Relaxed crystal structures

K4BeSb2 (R-3m), relaxed in r2SCAN:
{"group": "R-3m", "cell": {"a": 5.944, "c": 27.868}, "sites": [["Be", "3a", 0, 0, 0], ["Sb", "6c", 0, 0, 0.0814], ["K", "6c", 0, 0, 0.2084], ["K", "6c", 0, 0, 0.3737]]}

KMg4Sb3 (R-3m), relaxed in r2SCAN:
{"group": "R-3m", "cell": {"a": 4.729, "c": 37.771}, "sites": [["K", "3b", 0, 0, 0.5], ["Sb", "3a", 0, 0, 0], ["Sb", "6c", 0, 0, 0.2294], ["Mg", "6c", 0, 0, 0.3021], ["Mg", "6c", 0, 0, 0.0862]]}

CaMg4GeSb2 (R-3m), relaxed in r2SCAN:
{"group": "R-3m", "cell": {"a": 4.604, "c": 33.773}, "sites": [["Ca", "3b", 0, 0, 0.5], ["Ge", "3a", 0, 0, 0], ["Sb", "6c", 0, 0, 0.222], ["Mg", "6c", 0, 0, 0.3073], ["Mg", "6c", 0, 0, 0.0821]]}

Mg5GeSb2 (R-3m), relaxed in r2SCAN:
{"group": "R-3m", "cell": {"a": 4.542, "c": 32.779}, "sites": [["Mg", "3b", 0, 0, 0.5], ["Ge", "3a", 0, 0, 0], ["Sb", "6c", 0, 0, 0.2171], ["Mg", "6c", 0, 0, 0.3059], ["Mg", "6c", 0, 0, 0.0847]]}

BaMg4GeSb2 (R-3m), relaxed in r2SCAN:
{"group": "R-3m", "cell": {"a": 4.683, "c": 35.79}, "sites": [["Ba", "3b", 0, 0, 0.5], ["Ge", "3a", 0, 0, 0], ["Sb", "6c", 0, 0, 0.2292], ["Mg", "6c", 0, 0, 0.3093], ["Mg", "6c", 0, 0, 0.0776]]}

SrMg4GeSb2 (R-3m), relaxed in r2SCAN:
{"group": "R-3m", "cell": {"a": 4.641, "c": 34.748}, "sites": [["Sr", "3b", 0, 0, 0.5], ["Ge", "3a", 0, 0, 0], ["Sb", "6c", 0, 0, 0.2256], ["Mg", "6c", 0, 0, 0.3083], ["Mg", "6c", 0, 0, 0.0799]]}

SrMg4SiSb2 (R-3m), relaxed in r2SCAN:
{"group": "R-3m", "cell": {"a": 4.635, "c": 34.658}, "sites": [["Sr", "3b", 0, 0, 0.5], ["Si", "3a", 0, 0, 0], ["Sb", "6c", 0, 0, 0.2257], ["Mg", "6c", 0, 0, 0.3085], ["Mg", "6c", 0, 0, 0.0796]]}

SrMg4PbSb2 (R-3m), no spin, relaxed in r2SCAN:
{"group": "R-3m", "cell": {"a": 4.762, "c": 35.367}, "sites": [["Sr", "3b", 0, 0, 0.5], ["Pb", "3a", 0, 0, 0], ["Sb", "6c", 0, 0, 0.2237], ["Mg", "6c", 0, 0, 0.3055], ["Mg", "6c", 0, 0, 0.084]]}

SrMg4PbSb2 (R-3m), relaxed in r2SCAN:
{"group": "R-3m", "cell": {"a": 4.762, "c": 35.367}, "sites": [["Sr", "3b", 0, 0, 0.5], ["Pb", "3a", 0, 0, 0], ["Sb", "6c", 0, 0, 0.2237], ["Mg", "6c", 0, 0, 0.3055], ["Mg", "6c", 0, 0, 0.084]]}
